Relaxed point defects in Ga4SnO8 (C2/m)

Each is one defect in a periodic cell, named by the atoms that it adds and removes. Nearby atoms may have rearranged, and its site needn't be the most stable one. Unless it was free, the lattice is the bulk crystal's, which may come from another functional.

Ga in place of one O atom (Ga21O39Sn5, charge -3), loosely relaxed in r2SCAN:
65
Lattice="-5.3541 0 7.9573 -6.0663 7.7319 -0.0532 -6.0663 -7.7319 -0.0532" pbc="T T T"
Sn -6.228 -1.451 -0.047
Ga -8.466 -0.058 -0.026
Sn -6.217 1.438 -0.003
O -7.267 -6.204 0.556
O -7.343 -3.256 0.625
O -7.374 3.238 0.621
O -7.278 6.2 0.561
O -11.239 0.001 1.703
O -5.146 4.64 1.738
O -5.126 -4.643 1.752
O -5.151 -1.562 1.799
O -5.109 1.572 1.8
Ga -8.083 -6.18 2.207
Ga -8.082 6.19 2.215
Ga -8.081 -3.061 2.285
Ga -8.039 0.043 2.266
Ga -8.094 3.085 2.291
O -9.006 -4.641 2.51
O -2.965 0.002 2.46
O -9.016 4.659 2.526
O -9.04 -1.583 2.715
Ga -10.917 -1.56 2.834
Ga -10.925 1.556 2.85
O -9.043 1.618 2.785
Ga -4.86 -3.082 2.889
Ga -4.877 0.001 2.876
Ga -4.842 3.092 2.886
O -12.813 -1.56 3.457
O -12.82 1.554 3.461
O -6.748 -3.089 3.614
O -6.742 3.097 3.607
O -6.74 0.01 3.697
O -10.715 -3.162 4.198
O -10.711 0.019 4.2
O -10.741 3.154 4.24
O -4.657 -1.552 4.306
O -4.641 1.531 4.31
Ga -12.615 -3.14 4.894
Ga -12.58 -0.01 4.885
Ga -12.628 3.123 4.921
Ga -6.556 -1.543 5.012
Ga -6.534 1.53 5.019
O -14.532 -0.02 5.103
O -8.472 -4.609 5.405
O -8.45 -1.559 5.41
O -8.455 4.606 5.418
O -8.427 1.561 5.455
Ga -9.373 -6.197 5.562
Ga -9.477 -3.067 5.603
Ga -9.416 0.004 5.585
Ga -9.463 3.063 5.607
Ga -9.396 6.174 5.558
O -12.143 -1.608 5.846
O -12.261 1.574 5.907
O -12.257 -4.652 6.054
O -6.204 -0.01 6.149
O -12.307 4.649 6.067
O -10.208 -6.176 7.221
O -10.23 6.15 7.214
O -10.258 -3.048 7.275
O -10.075 -0.004 7.256
O -10.287 3.041 7.259
Sn -17.46 -0.008 7.844
Sn -11.405 -4.63 7.897
Sn -11.433 4.612 7.894

Ga in place of one O atom (Ga21O39Sn5, charge +2, atomic moments summing to 0.8 μB), loosely relaxed in r2SCAN:
65
Lattice="-5.3541 0 7.9573 -6.0663 7.7319 -0.0532 -6.0663 -7.7319 -0.0532" pbc="T T T"
Sn -6.029 -4.624 -0.028
Sn -5.968 -1.535 -0.047
Sn -5.965 1.542 -0.049
Sn -6.025 4.634 -0.029
Ga -9.609 0.014 0.238
O -7.322 -6.126 0.623
O -7.225 -3.069 0.608
O -7.22 3.077 0.609
O -7.321 6.133 0.625
O -11.141 0.005 1.556
O -5.151 -4.671 1.779
O -5.143 -1.538 1.787
O -5.148 1.543 1.788
O -5.149 4.678 1.78
Ga -7.872 0 2.112
Ga -8.061 -6.158 2.336
Ga -8.037 -3.077 2.275
Ga -8.035 3.083 2.274
Ga -8.063 6.164 2.335
O -8.976 -1.509 2.43
O -8.976 1.515 2.419
O -9.007 -4.612 2.511
O -9.007 4.617 2.51
O -2.912 0.004 2.574
Ga -4.844 -3.114 2.895
Ga -10.88 -1.553 2.887
Ga -4.81 0.002 2.911
Ga -10.88 1.559 2.887
Ga -4.845 3.12 2.897
O -6.722 -3.105 3.625
O -12.78 -1.519 3.579
O -6.705 0.002 3.567
O -12.779 1.525 3.58
O -6.723 3.111 3.625
O -10.699 -3.082 4.245
O -10.692 0.002 4.182
O -10.696 3.086 4.242
O -4.634 -1.538 4.28
O -4.635 1.545 4.28
Ga -6.543 -1.568 4.949
Ga -6.544 1.573 4.949
Ga -12.573 -3.09 4.996
Ga -12.587 0.003 4.961
Ga -12.571 3.097 4.995
O -8.429 -1.563 5.347
O -8.431 1.567 5.339
O -8.411 -4.65 5.437
O -14.497 0.003 5.443
O -8.413 4.655 5.435
Ga -9.412 -6.173 5.547
Ga -9.359 0.002 5.519
Ga -9.413 6.178 5.55
Ga -9.384 -3.103 5.585
Ga -9.383 3.107 5.584
O -12.194 -4.669 6.081
O -12.244 -1.519 6.107
O -6.277 0.003 6.052
O -12.242 1.525 6.106
O -12.185 4.674 6.079
O -10.103 0.002 7.232
O -10.163 -6.32 7.299
O -10.156 -3.103 7.268
O -10.152 3.109 7.268
O -10.161 6.328 7.3
Sn -5.664 0.003 7.914

Ga in place of one O atom (Ga21O39Sn5, charge +4, atomic moments summing to 0.7 μB), loosely relaxed in r2SCAN:
65
Lattice="-5.3541 0 7.9573 -6.0663 7.7319 -0.0532 -6.0663 -7.7319 -0.0532" pbc="T T T"
Sn -11.966 -0.037 -0.046
O -7.367 -3.064 0.492
O -7.253 -0.025 0.524
O -1.449 1.349 0.511
O -7.373 3.022 0.5
O -7.479 6.332 0.477
O -5.421 -4.64 1.71
O -5.416 4.589 1.709
O -5.215 -1.553 1.767
O -11.262 -0.022 1.843
O -5.212 1.508 1.762
Ga -8.091 -3.115 2.2
Ga -8.103 -0.026 2.196
Ga -8.098 3.068 2.207
Ga -8.113 -6.212 2.281
Ga -8.109 6.159 2.272
O -9.06 -4.659 2.392
O -9.066 4.611 2.399
O -9.077 -1.57 2.463
O -9.076 1.518 2.476
O -2.99 -0.026 2.558
Ga -10.965 -1.718 2.72
Ga -10.965 1.668 2.723
Ga -4.904 -3.087 2.86
Ga -4.898 -0.023 2.903
Ga -4.897 3.047 2.85
O -6.815 -3.1 3.576
O -12.811 -1.516 3.553
O -6.831 -0.019 3.61
O -12.812 1.469 3.55
O -6.813 3.054 3.575
O -10.719 -3.141 4.16
O -10.721 3.088 4.163
O -4.733 -1.547 4.289
O -4.726 1.502 4.282
Ga -12.609 -3.113 4.895
Ga -6.648 -1.578 4.891
Ga -12.835 -0.022 4.925
Ga -6.629 1.538 4.877
Ga -12.618 3.067 4.899
Ga -9.927 -0.039 5.33
O -8.452 -4.692 5.359
O -14.61 -0.024 5.443
O -8.446 4.64 5.359
O -8.567 -1.433 5.53
Ga -9.497 -6.18 5.564
Ga -9.404 -3.114 5.569
O -8.556 1.388 5.575
Ga -9.414 3.072 5.573
Ga -9.493 6.129 5.563
O -11.967 -1.434 5.926
O -11.99 1.398 5.93
O -12.408 -4.686 6.004
O -12.415 4.638 6.004
O -6.381 -0.019 6.216
O -10.262 -3.161 7.208
Ga -7.989 0.089 7.236
O -10.274 3.12 7.211
O -10.275 -6.171 7.262
O -9.913 -0.014 7.333
O -10.263 6.114 7.259
Sn -11.564 -4.641 7.806
Sn -11.579 4.61 7.811
Sn -11.386 -1.587 7.899
Sn -11.401 1.544 7.898

Ga in place of one O atom (Ga21O39Sn5, charge -2, atomic moments summing to 0.7 μB), loosely relaxed in r2SCAN:
65
Lattice="-5.3541 0 7.9573 -6.0663 7.7319 -0.0532 -6.0663 -7.7319 -0.0532" pbc="T T T"
Ga -8.525 -0.209 -0.031
Sn -6.179 1.407 0.032
O -7.265 -6.194 0.567
O -7.311 -3.219 0.621
O -7.343 3.167 0.622
O -7.288 6.184 0.561
O -11.253 0.013 1.704
O -5.148 4.649 1.73
O -5.155 -4.645 1.772
O -5.189 -1.551 1.798
O -5.095 1.573 1.797
Ga -8.08 -6.173 2.224
Ga -8.081 6.195 2.221
Ga -8.063 -3.055 2.284
Ga -8.026 0.154 2.257
Ga -8.091 3.116 2.29
O -8.998 -4.627 2.499
O -2.958 0.006 2.492
O -9.037 4.669 2.508
O -9.005 -1.524 2.583
Ga -10.898 -1.547 2.821
O -9.061 1.662 2.793
Ga -4.884 -3.083 2.892
Ga -4.871 0 2.883
Ga -10.944 1.56 2.861
Ga -4.832 3.109 2.876
O -12.813 -1.558 3.461
O -12.832 1.546 3.515
O -6.755 -3.087 3.627
O -6.729 3.111 3.599
O -6.736 0.031 3.673
O -10.685 -3.13 4.172
O -10.713 0.025 4.202
O -4.667 -1.556 4.296
O -4.64 1.536 4.294
O -10.769 3.13 4.275
Ga -12.604 -3.135 4.881
Ga -12.59 -0.028 4.878
Ga -6.562 -1.548 5.002
Ga -6.525 1.539 5.011
Ga -12.635 3.098 4.967
O -14.537 -0.029 5.191
O -8.476 -4.622 5.403
O -8.455 -1.551 5.361
O -8.41 1.566 5.45
O -8.456 4.601 5.403
Ga -9.418 6.155 5.549
Ga -9.397 -6.196 5.557
Ga -9.458 -3.069 5.592
Ga -9.4 0.015 5.567
Ga -9.455 3.059 5.61
O -12.141 -1.613 5.847
O -12.223 -4.646 6.043
O -12.343 1.518 6.012
O -6.203 -0.011 6.134
O -12.321 4.645 6.078
O -10.206 -6.188 7.233
O -10.063 0.009 7.241
O -10.238 6.148 7.216
O -10.222 -3.055 7.27
O -10.297 3.021 7.255
Sn -11.397 -4.619 7.9
Sn -11.525 -1.472 7.873
Sn -11.438 4.597 7.897
Sn -11.42 7.717 7.899

Sn in place of one O atom (Ga20O39Sn6, charge +2), loosely relaxed in r2SCAN:
65
Lattice="-5.3541 0 7.9573 -6.0663 7.7319 -0.0532 -6.0663 -7.7319 -0.0532" pbc="T T T"
Sn -6.011 -1.399 -0.013
Sn -6.015 1.401 -0.011
Sn -9.214 0.011 0.395
O -7.288 -6.118 0.607
O -7.245 -3.016 0.561
O -7.245 3.024 0.565
O -7.289 6.125 0.611
O -11.164 0.005 1.595
O -5.161 -4.628 1.74
O -5.165 4.635 1.741
O -5.113 -1.561 1.809
O -5.11 1.568 1.809
Ga -7.99 -3.044 2.244
Ga -7.99 3.054 2.248
Ga -8.09 -6.155 2.275
O -9.005 -1.465 2.284
O -9.003 1.471 2.282
Ga -8.089 6.164 2.278
O -8.971 -4.577 2.506
O -8.973 4.586 2.507
O -2.92 0.004 2.569
Ga -10.958 -1.602 2.821
Ga -10.959 1.61 2.823
Ga -4.817 -3.099 2.884
Ga -4.836 0.003 2.866
Ga -4.817 3.107 2.883
Ga -8.497 0.001 3.356
O -12.781 -1.484 3.539
O -12.782 1.491 3.537
O -6.719 -3.092 3.614
O -6.705 0.005 3.644
O -6.718 3.101 3.616
O -10.403 0.002 4.091
O -10.696 -3.085 4.196
O -10.695 3.092 4.194
O -4.627 -1.539 4.291
O -4.628 1.547 4.291
Ga -12.664 0.004 4.924
Ga -12.577 -3.077 4.971
Ga -6.47 -1.572 4.984
Ga -6.471 1.578 4.985
Ga -12.578 3.083 4.969
O -8.443 -1.499 5.129
O -8.444 1.508 5.132
O -8.417 -4.633 5.432
O -14.527 0.003 5.392
O -8.418 4.64 5.431
Ga -9.418 -6.159 5.562
Ga -9.392 -3.069 5.553
Ga -9.395 3.077 5.556
Ga -9.42 6.166 5.566
Ga -9.361 0.004 5.765
O -12.152 -1.485 6.003
O -12.149 1.492 5.999
O -12.257 -4.641 6.07
O -6.331 0.003 6.112
O -12.255 4.645 6.068
O -10.189 -3.017 7.22
O -10.192 3.022 7.223
O -10.222 -6.238 7.266
O -10.224 6.243 7.266
O -9.792 -0.002 7.45
Sn -11.394 -4.566 7.889
Sn -5.579 0.001 7.93
Sn -11.396 4.575 7.889

Sn in place of one O atom (Ga20O39Sn6, charge +4), loosely relaxed in r2SCAN:
65
Lattice="-5.3541 0 7.9573 -6.0663 7.7319 -0.0532 -6.0663 -7.7319 -0.0532" pbc="T T T"
Sn -11.973 -0.046 -0.057
O -7.363 -3.075 0.508
O -7.259 -0.028 0.515
O -1.467 1.352 0.511
O -7.371 3.031 0.516
O -7.44 6.307 0.497
O -5.41 -4.647 1.714
O -5.387 4.581 1.712
O -5.231 -1.556 1.765
O -11.255 -0.02 1.816
O -5.222 1.505 1.759
Ga -8.087 -3.119 2.214
Ga -8.085 -0.026 2.182
Ga -8.096 3.072 2.22
Ga -8.12 -6.216 2.289
Ga -8.107 6.154 2.27
O -9.061 -4.661 2.403
O -9.073 4.611 2.409
O -9.067 -1.566 2.472
O -3 -0.033 2.529
O -9.063 1.515 2.485
Ga -10.975 -1.707 2.707
Ga -10.969 1.652 2.719
Ga -4.895 3.05 2.847
Ga -4.907 -3.095 2.858
Ga -4.903 -0.028 2.893
O -12.819 1.461 3.546
O -6.804 -3.118 3.582
O -12.815 -1.512 3.551
O -6.839 -0.016 3.622
O -6.802 3.067 3.581
O -10.712 -3.116 4.175
O -10.711 3.059 4.177
O -4.735 -1.549 4.281
O -4.717 1.504 4.274
Ga -12.607 -3.097 4.913
Ga -6.624 -1.596 4.909
Ga -12.874 -0.021 4.941
Ga -6.593 1.556 4.881
Ga -12.619 3.054 4.914
Sn -9.936 -0.046 5.067
O -8.453 -4.7 5.363
O -14.647 -0.025 5.428
O -8.446 4.646 5.355
Ga -9.505 -6.176 5.573
Ga -9.396 -3.136 5.579
O -8.503 -1.485 5.553
O -8.488 1.44 5.619
Ga -9.412 3.1 5.588
Ga -9.503 6.122 5.559
O -12.376 -4.673 6.006
O -12.07 -1.46 5.961
O -12.101 1.426 5.965
O -12.367 4.62 6.003
O -6.384 -0.016 6.228
O -10.259 -3.152 7.213
Ga -8.002 0.197 7.234
O -10.267 3.105 7.222
O -10.279 -6.173 7.267
O -9.93 -0.004 7.288
O -10.255 6.107 7.257
Sn -11.555 -4.64 7.814
Sn -11.57 4.606 7.825
Sn -11.396 -1.588 7.895
Sn -11.418 1.545 7.895

Sn in place of one O atom (Ga20O39Sn6, charge +6), loosely relaxed in r2SCAN:
65
Lattice="-5.3541 0 7.9573 -6.0663 7.7319 -0.0532 -6.0663 -7.7319 -0.0532" pbc="T T T"
O -7.429 0.117 0.158
Sn -5.955 1.582 0.153
Sn -9.416 0.068 0.449
O -7.278 -3.038 0.46
O -7.253 3.077 0.52
O -7.285 6.12 0.533
O -7.272 -6.102 0.624
O -11.195 0.024 1.584
O -5.184 -1.459 1.688
O -5.085 4.606 1.666
O -5.252 -4.619 1.785
O -5.019 1.571 1.84
Ga -8.026 -2.988 2.129
O -9.007 -1.351 2.109
O -9.03 1.446 2.151
Ga -8.011 3.06 2.218
Ga -8.122 6.134 2.179
Ga -8.059 -6.136 2.308
O -9.019 4.574 2.441
O -8.9 -4.544 2.551
O -2.852 0.002 2.599
Ga -4.834 -3.011 2.77
Ga -10.941 -1.637 2.769
Ga -4.779 0.001 2.882
Ga -10.958 1.631 2.869
Ga -4.747 3.128 2.913
Ga -8.477 0.034 3.324
O -12.788 -1.58 3.418
O -6.737 -2.943 3.518
O -6.68 0.056 3.619
O -6.708 3.09 3.576
O -12.777 1.493 3.727
O -10.454 0.031 4.054
O -10.648 -3.075 4.153
O -4.577 -1.502 4.233
O -10.757 3.087 4.21
O -4.548 1.563 4.293
Ga -12.731 -0.191 4.701
Ga -12.625 3.363 4.744
Ga -12.551 -3.147 4.933
Ga -6.451 -1.459 4.948
Ga -6.434 1.592 4.941
O -8.453 -1.436 5.129
O -8.451 1.503 5.097
O -8.387 4.648 5.411
Ga -9.335 -6.131 5.547
O -8.309 -4.601 5.479
Ga -9.352 -3.05 5.531
Ga -9.362 3.099 5.472
Ga -9.378 6.189 5.532
O -14.407 0.025 5.569
Ga -9.419 0.035 5.718
O -12.098 -1.501 5.892
O -12.166 4.759 6.005
O -12.151 -4.677 6.052
O -6.236 0.059 6.087
O -10.321 2.999 7.064
O -10.15 -3.052 7.2
O -10.241 0.089 7.291
O -10.012 6.377 7.338
O -9.98 -6.31 7.358
Sn -11.414 -1.528 7.818
Sn -11.366 4.631 7.844
Sn -11.36 -4.59 7.89
Sn -5.614 0.025 7.918

Sn in place of one O atom (Ga20O39Sn6, charge -2), loosely relaxed in r2SCAN:
65
Lattice="-5.3541 0 7.9573 -6.0663 7.7319 -0.0532 -6.0663 -7.7319 -0.0532" pbc="T T T"
Sn -8.483 -0.019 0.032
Sn -6.172 1.483 -0.045
O -7.266 -6.201 0.562
O -7.318 -3.239 0.635
O -7.338 3.226 0.631
O -7.276 6.198 0.565
O -5.11 -4.651 1.74
O -11.215 -0.002 1.689
O -5.133 4.645 1.733
O -5.184 -1.557 1.79
O -5.173 1.558 1.789
Ga -8.09 -6.188 2.209
Ga -8.089 6.192 2.215
Ga -8.09 -3.089 2.287
Ga -8.095 3.094 2.289
Ga -8.088 0.015 2.415
O -2.981 0.001 2.438
O -9.029 -4.658 2.494
O -9.027 4.663 2.509
Ga -10.926 -1.565 2.837
O -9.042 -1.621 2.782
Ga -10.927 1.559 2.845
O -9.039 1.632 2.825
Ga -4.868 -3.087 2.882
Ga -4.882 -0.001 2.877
Ga -4.866 3.088 2.879
O -12.817 -1.55 3.458
O -12.818 1.55 3.454
O -6.753 -3.101 3.612
O -6.753 3.099 3.614
O -6.74 0.002 3.714
O -10.73 -3.17 4.205
O -10.706 0.009 4.192
O -10.738 3.164 4.226
O -4.669 -1.548 4.286
O -4.663 1.536 4.285
Ga -12.617 -3.132 4.905
Ga -12.58 -0.006 4.858
Ga -12.625 3.125 4.909
Ga -6.56 -1.548 5.028
Ga -6.549 1.542 5.033
O -14.538 -0.009 5.087
O -8.467 -4.62 5.395
O -8.451 -1.554 5.449
O -8.455 4.618 5.41
Ga -9.399 -6.188 5.528
O -8.438 1.552 5.478
Ga -9.408 6.178 5.529
Ga -9.467 -3.074 5.582
Ga -9.431 0.001 5.593
Ga -9.455 3.07 5.585
O -12.145 -1.591 5.858
O -12.208 1.576 5.879
O -12.27 -4.647 6.063
O -6.211 -0.006 6.146
O -12.301 4.643 6.067
O -10.229 -6.18 7.194
O -10.239 6.163 7.192
O -10.248 -3.062 7.262
O -10.106 -0.002 7.269
O -10.268 3.055 7.252
Sn -11.406 -4.633 7.899
Sn -11.528 -1.493 7.901
Sn -11.426 4.624 7.895
Sn -11.414 7.725 7.897

Sn in place of one O atom (Ga20O39Sn6, charge -4), loosely relaxed in r2SCAN:
65
Lattice="-5.3541 0 7.9573 -6.0663 7.7319 -0.0532 -6.0663 -7.7319 -0.0532" pbc="T T T"
Sn -6.304 -1.55 -0.033
Sn -6.305 1.505 -0.034
O -7.149 -6.167 0.52
O -7.322 -3.226 0.545
O -7.156 6.119 0.52
O -7.323 3.179 0.551
O -7.476 -0.021 0.723
O -11.332 -0.026 1.698
O -5.248 -4.584 1.753
O -5.348 -1.581 1.793
O -5.343 1.541 1.789
O -5.245 4.551 1.754
Ga -8.089 -6.228 2.122
O -9.071 -1.697 2.139
O -9.072 1.657 2.144
Ga -8.073 6.181 2.134
Ga -8.079 -3.188 2.223
Ga -8.078 3.146 2.23
O -9.092 -4.707 2.313
O -9.088 4.667 2.327
O -3.01 -0.028 2.444
Ga -8.317 -0.02 2.48
Ga -10.96 -1.64 2.81
Ga -4.933 -0.019 2.836
Ga -10.98 1.605 2.796
Ga -4.896 -3.076 2.9
Ga -4.894 3.039 2.892
O -12.962 -1.703 3.507
O -12.992 1.664 3.506
O -6.85 -3.059 3.615
O -6.836 3.023 3.613
O -6.789 -0.015 3.665
O -10.787 -3.205 4.172
O -4.634 -1.577 4.227
O -4.625 1.531 4.22
O -10.809 3.183 4.177
Sn -10.16 0.004 4.671
Ga -12.717 -3.167 4.926
Ga -12.719 3.12 4.924
Ga -6.495 -1.568 5.018
Ga -12.703 -0.015 4.975
Ga -6.482 1.524 5.022
O -14.616 -0.032 5.203
O -8.569 -4.452 5.323
O -8.565 4.391 5.318
Ga -9.347 -6.112 5.507
Ga -9.491 -2.775 5.53
Ga -9.504 2.697 5.521
Ga -9.349 6.046 5.506
O -8.131 -1.586 5.916
O -12.058 -4.631 5.985
O -8.097 1.562 5.952
O -12.096 4.59 6
O -5.917 -0.027 6.058
O -12.673 -1.669 6.157
O -12.689 1.625 6.164
O -10.046 -6.163 7.235
O -10.272 -2.96 7.235
Ga -8.413 -0.008 7.207
O -10.279 2.918 7.235
O -10.047 6.104 7.232
O -10.442 -0.023 7.485
Sn -11.306 -4.62 7.835
Sn -17.326 -0.029 7.796
Sn -11.313 4.573 7.837

Sn in place of one O atom (Ga20O39Sn6, charge +3, atomic moments summing to 0.8 μB), loosely relaxed in r2SCAN:
65
Lattice="-5.3541 0 7.9573 -6.0663 7.7319 -0.0532 -6.0663 -7.7319 -0.0532" pbc="T T T"
Sn -5.977 -1.528 -0.049
Sn -5.983 1.531 -0.049
Sn -9.21 0.005 0.415
O -7.252 -3.047 0.549
O -7.279 -6.134 0.618
O -7.252 3.056 0.552
O -7.279 6.142 0.621
O -11.128 0.004 1.584
O -5.166 -4.625 1.746
O -5.168 4.633 1.747
O -5.181 -1.539 1.794
O -5.183 1.547 1.794
Ga -8.001 -3.059 2.24
Ga -8.002 3.067 2.241
Ga -8.083 -6.163 2.289
O -9 -1.466 2.288
O -8.999 1.472 2.287
Ga -8.082 6.172 2.292
O -8.989 -4.594 2.489
O -8.989 4.602 2.491
O -2.937 0.004 2.555
Ga -10.952 -1.608 2.828
Ga -10.952 1.615 2.827
Ga -4.83 -3.092 2.883
Ga -4.85 0.004 2.874
Ga -4.831 3.1 2.882
Ga -8.5 0.002 3.369
O -6.73 -3.088 3.615
O -12.773 -1.479 3.553
O -12.773 1.487 3.55
O -6.731 3.096 3.616
O -6.712 0.004 3.659
O -10.416 0.002 4.096
O -10.697 -3.089 4.2
O -10.695 3.096 4.199
O -4.626 -1.538 4.273
O -4.627 1.546 4.273
Ga -12.659 0.004 4.923
Ga -12.57 -3.087 4.968
Ga -6.475 -1.565 4.987
Ga -6.475 1.571 4.987
Ga -12.569 3.094 4.966
O -8.456 -1.488 5.172
O -8.456 1.495 5.172
O -8.399 -4.648 5.418
O -14.511 0.003 5.411
O -8.4 4.654 5.419
Ga -9.414 -6.166 5.549
Ga -9.372 -3.09 5.535
Ga -9.373 3.097 5.537
Ga -9.415 6.171 5.55
Ga -9.406 0.004 5.767
O -12.138 -1.48 6.025
O -12.137 1.487 6.021
O -12.24 -4.652 6.069
O -6.308 0.003 6.114
O -12.237 4.657 6.067
O -10.153 -3.073 7.216
O -10.156 3.077 7.217
O -10.178 -6.259 7.276
O -10.176 6.265 7.278
O -9.971 0.002 7.44
Sn -11.386 -4.608 7.891
Sn -5.56 0.003 7.931
Sn -11.386 4.616 7.891

Sn in place of one O atom (Ga20O39Sn6, charge +5, atomic moments summing to 0.9 μB), loosely relaxed in r2SCAN:
65
Lattice="-5.3541 0 7.9573 -6.0663 7.7319 -0.0532 -6.0663 -7.7319 -0.0532" pbc="T T T"
Sn -5.852 1.586 0.161
O -7.216 0.123 0.284
Sn -9.322 0.062 0.421
O -7.261 -3.009 0.469
O -7.215 3.051 0.52
O -7.314 6.125 0.542
O -7.307 -6.108 0.624
O -11.218 0.025 1.594
O -5.114 -1.476 1.701
O -5.09 4.607 1.655
O -5.258 -4.62 1.767
O -4.934 1.58 1.85
Ga -8.021 -2.986 2.136
O -9.012 -1.376 2.182
O -9.028 1.468 2.191
Ga -7.993 3.057 2.207
Ga -8.127 6.134 2.193
Ga -8.071 -6.141 2.309
O -9.007 4.563 2.451
O -8.894 -4.539 2.568
O -2.849 -0.004 2.646
Ga -10.947 -1.625 2.744
Ga -4.827 -3.033 2.776
Ga -10.962 1.623 2.835
Ga -4.778 -0.002 2.896
Ga -4.749 3.144 2.916
Ga -8.468 0.043 3.322
O -12.787 -1.586 3.433
O -6.726 -2.949 3.511
O -6.67 0.055 3.611
O -6.695 3.088 3.562
O -12.782 1.507 3.724
O -10.486 0.043 4.078
O -10.663 -3.069 4.154
O -4.591 -1.511 4.245
O -10.762 3.093 4.19
O -4.567 1.562 4.303
Ga -12.71 -0.182 4.701
Ga -12.642 3.345 4.725
Ga -12.556 -3.12 4.922
Ga -6.442 1.596 4.944
Ga -6.458 -1.468 4.951
O -8.457 -1.446 5.103
O -8.456 1.508 5.063
Ga -9.362 3.109 5.44
O -8.392 4.66 5.394
O -8.331 -4.616 5.466
Ga -9.357 -3.056 5.518
O -14.414 0.026 5.539
Ga -9.392 6.193 5.541
Ga -9.366 -6.139 5.567
Ga -9.4 0.031 5.709
O -12.09 -1.48 5.912
O -12.226 -4.65 6.043
O -12.242 4.726 5.995
O -6.321 0.057 6.096
O -10.299 3.02 7.043
O -10.152 -3.064 7.187
O -10.137 -6.259 7.306
O -10.109 0.076 7.322
O -10.169 6.303 7.268
Sn -11.353 -1.512 7.837
Sn -11.4 4.636 7.829
Sn -11.396 -4.592 7.875
Sn -5.618 0.023 7.921

Sn in place of one O atom (Ga20O39Sn6, charge -1, atomic moments summing to 0.7 μB), loosely relaxed in r2SCAN:
65
Lattice="-5.3541 0 7.9573 -6.0663 7.7319 -0.0532 -6.0663 -7.7319 -0.0532" pbc="T T T"
Sn -8.534 -0.027 0.007
O -7.27 -6.182 0.574
O -7.288 -3.132 0.615
O -7.308 3.112 0.619
O -7.284 6.18 0.576
O -11.223 0 1.689
O -5.172 4.636 1.742
O -5.153 -4.644 1.753
O -5.2 -1.547 1.792
O -5.186 1.546 1.791
Ga -8.092 -6.186 2.225
Ga -8.093 6.19 2.23
Ga -8.072 -3.08 2.284
Ga -8.082 3.089 2.292
Ga -8.082 0.036 2.415
O -2.985 0.002 2.441
O -9.029 -4.642 2.463
O -9.033 4.65 2.479
O -9.047 -1.605 2.717
Ga -10.935 -1.564 2.833
Ga -10.943 1.559 2.846
O -9.055 1.635 2.799
Ga -4.874 -3.094 2.889
Ga -4.88 -0.002 2.897
Ga -4.867 3.095 2.882
O -12.823 -1.548 3.483
O -12.828 1.545 3.49
O -6.753 -3.105 3.617
O -6.749 3.104 3.618
O -6.739 0.004 3.713
O -10.734 -3.142 4.211
O -10.723 0.008 4.207
O -10.754 3.139 4.243
O -4.672 -1.559 4.279
O -4.666 1.546 4.275
Ga -12.618 -3.123 4.916
Ga -12.605 -0.009 4.86
Ga -12.629 3.112 4.929
Ga -6.553 -1.554 5.027
Ga -6.542 1.549 5.032
O -14.559 -0.01 5.098
O -8.469 -4.631 5.382
O -8.441 -1.559 5.407
O -8.458 4.624 5.398
Ga -9.418 -6.188 5.531
Ga -9.393 0.003 5.543
O -8.424 1.561 5.452
Ga -9.424 6.174 5.539
Ga -9.446 -3.08 5.567
Ga -9.441 3.075 5.574
O -12.2 -1.577 5.921
O -12.274 1.551 5.963
O -12.264 -4.639 6.068
O -6.206 -0.005 6.142
O -12.309 4.635 6.077
O -10.223 -6.179 7.212
O -10.028 -0.001 7.246
O -10.246 3.058 7.245
O -10.244 6.156 7.209
O -10.215 -3.069 7.253
Sn -11.415 -4.616 7.901
Sn -11.416 -1.482 7.877
Sn -11.418 1.465 7.896
Sn -11.443 4.605 7.899
Sn -5.369 -0.007 7.955

Sn in place of one Ga atom (Ga19O40Sn6, charge +1), loosely relaxed in r2SCAN:
65
Lattice="-5.3541 0 7.9573 -6.0663 7.7319 -0.0532 -6.0663 -7.7319 -0.0532" pbc="T T T"
Sn -6.076 -4.64 -0.053
Sn -6.073 4.64 -0.053
Sn -6.037 -1.553 -0.021
Sn -0.011 0.002 0.002
Sn -6.036 1.559 -0.021
O -7.299 -6.184 0.581
O -7.271 -3.086 0.597
O -7.258 0.004 0.579
O -7.271 3.09 0.597
O -7.295 6.187 0.581
O -11.299 0.003 1.742
O -5.214 -4.626 1.774
O -5.168 -1.538 1.786
O -5.167 1.542 1.787
O -5.211 4.632 1.775
Ga -8.097 -6.172 2.236
Ga -8.096 6.176 2.235
Ga -8.06 -3.087 2.267
Ga -8.051 0.002 2.254
Ga -8.06 3.091 2.266
O -9.019 -1.539 2.444
O -9.02 1.543 2.443
O -9.03 -4.623 2.467
O -9.03 4.627 2.462
O -2.947 0.001 2.557
Ga -10.909 -1.565 2.798
Ga -10.909 1.571 2.796
Ga -4.864 -3.093 2.893
Ga -4.861 0.001 2.911
Ga -4.865 3.097 2.894
O -12.84 -1.571 3.544
O -12.841 1.575 3.546
O -6.759 -3.081 3.617
O -6.76 0.002 3.614
O -6.76 3.086 3.616
O -10.734 -3.078 4.225
O -10.678 0 4.221
O -10.733 3.079 4.222
O -4.662 -1.551 4.278
O -4.663 1.554 4.278
Ga -12.628 -3.151 4.943
Sn -12.635 0.002 4.936
Ga -12.628 3.154 4.942
Ga -6.549 -1.535 5.001
Ga -6.55 1.538 5
O -8.464 -4.633 5.387
O -8.446 -1.554 5.385
O -14.609 0.002 5.384
O -8.447 1.556 5.382
O -8.464 4.637 5.382
Ga -9.475 -6.146 5.598
Ga -9.428 -3.086 5.573
Ga -9.363 0.001 5.584
Ga -9.428 3.089 5.571
Ga -9.474 6.149 5.599
O -12.267 -4.656 6.065
O -12.302 -1.613 6.105
O -6.205 0.002 6.117
O -12.297 1.616 6.104
O -12.262 4.659 6.064
O -10.237 0.002 7.212
O -10.207 -6.182 7.283
O -10.206 -3.093 7.251
O -10.201 3.096 7.251
O -10.206 6.185 7.284
